Relaxed surfaces of AlZn2 (P4/nmm)

Miller indices refer to the conventional cell with roughly a = 2.8 Å, c = 11.7 Å. A slab's termination, or an adsorbate's site, needn't be the most stable one. Unless it was free, the lattice is the bulk crystal's, which may come from another functional.

A (103) slab (8 Al and 16 Zn atoms), relaxed in RPBE:
24
Lattice="2.8439 0 0 0 14.7168 0 0 0 20.9502" pbc="T T F"
Zn 2.133 12.717 6.766
Zn 0.711 0.397 6.858
Al 0.711 10.24 6.894
Zn 2.133 2.757 6.954
Zn 0.711 5.132 7.031
Al 2.133 7.648 6.993
Zn 2.133 11.113 9.221
Zn 0.711 13.47 9.247
Zn 2.133 1.087 9.334
Al 2.133 5.983 9.35
Al 0.711 8.618 9.267
Zn 0.711 3.457 9.422
Zn 2.133 9.489 11.528
Al 0.711 6.963 11.6
Zn 0.711 11.86 11.617
Zn 0.711 1.833 11.729
Al 2.133 4.328 11.683
Zn 2.133 14.194 11.704
Zn 2.133 7.814 13.92
Al 0.711 5.299 13.958
Zn 0.711 10.19 13.996
Al 2.133 2.707 14.056
Zn 2.133 12.549 14.092
Zn 0.711 0.229 14.185

A (103) slab with Cl added as an adsorbate (24 Al, 1 Cl and 48 Zn atoms), relaxed in RPBE with the first 36 atoms held:
73
Lattice="8.5318 0 0 0 14.7168 0 0 0 20.9502" pbc="T T F"
Zn 2.133 12.717 5.516
Zn 4.977 12.717 5.516
Zn 7.821 12.717 5.516
Zn 0.711 0.397 5.608
Zn 3.555 0.397 5.608
Zn 6.399 0.397 5.608
Al 0.711 10.24 5.644
Al 3.555 10.24 5.644
Al 6.399 10.24 5.644
Zn 2.133 2.757 5.704
Zn 4.977 2.757 5.704
Zn 7.821 2.757 5.704
Al 2.133 7.648 5.743
Al 4.977 7.648 5.743
Al 7.821 7.648 5.743
Zn 0.711 5.132 5.781
Zn 3.555 5.132 5.781
Zn 6.399 5.132 5.781
Al 0.711 8.618 8.017
Al 3.555 8.618 8.017
Al 6.399 8.618 8.017
Zn 2.133 11.113 7.971
Zn 4.977 11.113 7.971
Zn 7.821 11.113 7.971
Zn 0.711 13.47 7.997
Zn 3.555 13.47 7.997
Zn 6.399 13.47 7.997
Zn 2.133 1.087 8.084
Zn 4.977 1.087 8.084
Zn 7.821 1.087 8.084
Al 2.133 5.983 8.1
Al 4.977 5.983 8.1
Al 7.821 5.983 8.1
Zn 0.711 3.457 8.172
Zn 3.555 3.457 8.172
Zn 6.399 3.457 8.172
Zn 2.133 9.504 10.293
Zn 4.973 9.502 10.295
Zn 7.824 9.502 10.295
Al 4.967 4.347 10.42
Al 7.83 4.347 10.42
Al 0.714 6.997 10.363
Al 3.551 6.997 10.363
Al 6.399 7.004 10.356
Zn 0.711 11.864 10.361
Zn 3.555 11.864 10.361
Zn 6.399 11.863 10.359
Zn 2.133 14.21 10.448
Zn 4.966 14.213 10.446
Zn 7.832 14.213 10.446
Zn 0.742 1.869 10.491
Zn 3.524 1.869 10.491
Zn 6.399 1.853 10.453
Al 2.133 4.31 10.461
Al 0.709 5.332 12.691
Al 3.557 5.332 12.691
Al 6.399 5.336 12.682
Zn 4.974 7.845 12.668
Zn 7.823 7.845 12.668
Zn 2.133 7.855 12.661
Al 4.962 2.718 12.768
Al 7.836 2.718 12.768
Zn 0.709 10.219 12.789
Zn 3.557 10.219 12.789
Zn 6.399 10.216 12.784
Zn 0.733 0.269 12.944
Zn 3.533 0.269 12.944
Zn 2.133 12.575 12.903
Zn 4.974 12.579 12.896
Zn 7.824 12.579 12.896
Zn 6.399 0.236 12.957
Al 2.133 2.792 13.43
Cl 2.133 2.875 15.623

A (103) slab with Cl added as an adsorbate (24 Al, 1 Cl and 48 Zn atoms), relaxed in RPBE with the first 36 atoms held:
73
Lattice="8.5318 0 0 0 14.7168 0 0 0 20.9502" pbc="T T F"
Zn 2.133 12.717 5.516
Zn 4.977 12.717 5.516
Zn 7.821 12.717 5.516
Zn 0.711 0.397 5.608
Zn 3.555 0.397 5.608
Zn 6.399 0.397 5.608
Al 0.711 10.24 5.644
Al 3.555 10.24 5.644
Al 6.399 10.24 5.644
Zn 2.133 2.757 5.704
Zn 4.977 2.757 5.704
Zn 7.821 2.757 5.704
Al 2.133 7.648 5.743
Al 4.977 7.648 5.743
Al 7.821 7.648 5.743
Zn 0.711 5.132 5.781
Zn 3.555 5.132 5.781
Zn 6.399 5.132 5.781
Al 0.711 8.618 8.017
Al 3.555 8.618 8.017
Al 6.399 8.618 8.017
Zn 2.133 11.113 7.971
Zn 4.977 11.113 7.971
Zn 7.821 11.113 7.971
Zn 0.711 13.47 7.997
Zn 3.555 13.47 7.997
Zn 6.399 13.47 7.997
Zn 2.133 1.087 8.084
Zn 4.977 1.087 8.084
Zn 7.821 1.087 8.084
Al 2.133 5.983 8.1
Al 4.977 5.983 8.1
Al 7.821 5.983 8.1
Zn 0.711 3.457 8.172
Zn 3.555 3.457 8.172
Zn 6.399 3.457 8.172
Zn 2.133 9.519 10.253
Zn 4.954 9.481 10.289
Zn 7.843 9.481 10.289
Zn 6.399 11.837 10.349
Zn 6.399 1.844 10.447
Zn 0.711 1.854 10.434
Zn 3.555 1.854 10.434
Al 4.976 4.338 10.422
Al 7.821 4.338 10.422
Al 0.713 6.955 10.392
Al 3.553 6.955 10.392
Al 6.399 6.99 10.364
Zn 0.706 11.863 10.36
Zn 3.56 11.863 10.36
Zn 2.133 14.198 10.435
Zn 4.98 14.196 10.436
Zn 7.818 14.196 10.436
Al 2.133 4.385 10.539
Zn 2.133 7.987 12.545
Al 2.133 2.593 12.721
Al 6.399 5.333 12.699
Zn 4.947 7.822 12.656
Zn 7.85 7.822 12.656
Al 4.972 2.685 12.771
Al 7.826 2.685 12.771
Al 0.657 5.266 12.82
Al 3.609 5.266 12.82
Zn 0.69 10.242 12.778
Zn 3.576 10.242 12.778
Zn 6.399 10.18 12.778
Zn 2.133 12.565 12.884
Zn 4.99 12.554 12.89
Zn 7.808 12.554 12.89
Zn 0.701 0.199 12.956
Zn 3.565 0.199 12.956
Zn 6.399 0.226 12.952
Cl 2.133 5.519 14.811

A (103) slab with OH added as an adsorbate (24 Al, 1 H, 1 O and 48 Zn atoms), relaxed in RPBE with the first 36 atoms held:
74
Lattice="8.5318 0 0 0 14.7168 0 0 0 20.9502" pbc="T T F"
Zn 2.133 12.717 5.516
Zn 4.977 12.717 5.516
Zn 7.821 12.717 5.516
Zn 0.711 0.397 5.608
Zn 3.555 0.397 5.608
Zn 6.399 0.397 5.608
Al 0.711 10.24 5.644
Al 3.555 10.24 5.644
Al 6.399 10.24 5.644
Zn 2.133 2.757 5.704
Zn 4.977 2.757 5.704
Zn 7.821 2.757 5.704
Al 2.133 7.648 5.743
Al 4.977 7.648 5.743
Al 7.821 7.648 5.743
Zn 0.711 5.132 5.781
Zn 3.555 5.132 5.781
Zn 6.399 5.132 5.781
Al 0.711 8.618 8.017
Al 3.555 8.618 8.017
Al 6.399 8.618 8.017
Zn 2.133 11.113 7.971
Zn 4.977 11.113 7.971
Zn 7.821 11.113 7.971
Zn 0.711 13.47 7.997
Zn 3.555 13.47 7.997
Zn 6.399 13.47 7.997
Zn 2.133 1.087 8.084
Zn 4.977 1.087 8.084
Zn 7.821 1.087 8.084
Al 2.133 5.983 8.1
Al 4.977 5.983 8.1
Al 7.821 5.983 8.1
Zn 0.711 3.457 8.172
Zn 3.555 3.457 8.172
Zn 6.399 3.457 8.172
Al 0.731 7.014 10.343
Al 3.575 7.027 10.331
Zn 2.137 9.5 10.299
Zn 4.991 9.498 10.291
Zn 7.832 9.502 10.293
Zn 6.387 11.864 10.349
Zn 3.473 1.823 10.416
Zn 6.268 1.798 10.367
Al 5.019 4.353 10.4
Al 6.435 6.998 10.367
Zn 0.684 11.861 10.364
Zn 3.524 11.853 10.355
Zn 4.903 14.172 10.419
Zn 0.676 1.887 10.51
Al 2.164 4.35 10.521
Al 7.872 4.341 10.479
Zn 2.065 14.202 10.458
Zn 7.786 14.22 10.476
Al 3.693 5.451 12.62
Zn 5.023 7.882 12.65
Al 7.469 2.468 12.653
Al 4.749 2.713 12.727
Al 6.487 5.306 12.689
Zn 2.153 7.87 12.683
Zn 7.842 7.854 12.685
Al 0.799 5.453 12.782
Zn 0.673 10.22 12.772
Zn 3.517 10.211 12.788
Zn 6.38 10.215 12.797
Al 1.986 2.648 12.896
Zn 4.873 12.518 12.9
Zn 2.026 12.562 12.895
Zn 7.758 12.558 12.905
Zn 6.185 0.118 12.959
Zn 0.586 0.236 13.044
Zn 3.398 0.205 12.984
O 1.247 4.038 14.043
H 0.524 3.746 14.635

A (103) slab (24 Al and 48 Zn atoms), relaxed in RPBE with the first 36 atoms held:
72
Lattice="8.5318 0 0 0 14.7168 0 0 0 20.9502" pbc="T T F"
Zn 2.133 12.717 5.516
Zn 4.977 12.717 5.516
Zn 7.821 12.717 5.516
Zn 0.711 0.397 5.608
Zn 3.555 0.397 5.608
Zn 6.399 0.397 5.608
Al 0.711 10.24 5.644
Al 3.555 10.24 5.644
Al 6.399 10.24 5.644
Zn 2.133 2.757 5.704
Zn 4.977 2.757 5.704
Zn 7.821 2.757 5.704
Al 2.133 7.648 5.743
Al 4.977 7.648 5.743
Al 7.821 7.648 5.743
Zn 0.711 5.132 5.781
Zn 3.555 5.132 5.781
Zn 6.399 5.132 5.781
Al 0.711 8.618 8.017
Al 3.555 8.618 8.017
Al 6.399 8.618 8.017
Zn 2.133 11.113 7.971
Zn 4.977 11.113 7.971
Zn 7.821 11.113 7.971
Zn 0.711 13.47 7.997
Zn 3.555 13.47 7.997
Zn 6.399 13.47 7.997
Zn 2.133 1.087 8.084
Zn 4.977 1.087 8.084
Zn 7.821 1.087 8.084
Al 2.133 5.983 8.1
Al 4.977 5.983 8.1
Al 7.821 5.983 8.1
Zn 0.711 3.457 8.172
Zn 3.555 3.457 8.172
Zn 6.399 3.457 8.172
Zn 2.13 9.487 10.294
Zn 4.973 9.487 10.295
Zn 7.817 9.488 10.294
Al 2.127 4.339 10.426
Al 4.971 4.339 10.426
Al 7.815 4.339 10.425
Al 0.707 6.991 10.358
Al 3.551 6.99 10.359
Al 6.395 6.99 10.359
Zn 0.704 11.846 10.361
Zn 3.548 11.845 10.361
Zn 6.391 11.845 10.362
Zn 2.123 14.191 10.441
Zn 4.967 14.191 10.441
Zn 7.81 14.191 10.443
Zn 0.701 1.843 10.45
Zn 3.545 1.844 10.451
Zn 6.39 1.845 10.452
Al 0.705 5.325 12.693
Al 3.549 5.323 12.695
Al 6.394 5.324 12.694
Zn 2.125 7.832 12.664
Zn 4.969 7.831 12.666
Zn 7.813 7.832 12.665
Al 2.121 2.693 12.772
Al 4.964 2.694 12.772
Al 7.81 2.693 12.77
Zn 0.698 10.191 12.784
Zn 3.541 10.19 12.783
Zn 6.386 10.191 12.784
Zn 2.115 12.544 12.899
Zn 4.958 12.543 12.897
Zn 7.803 12.544 12.899
Zn 0.691 0.215 12.96
Zn 3.536 0.215 12.96
Zn 6.379 0.215 12.958
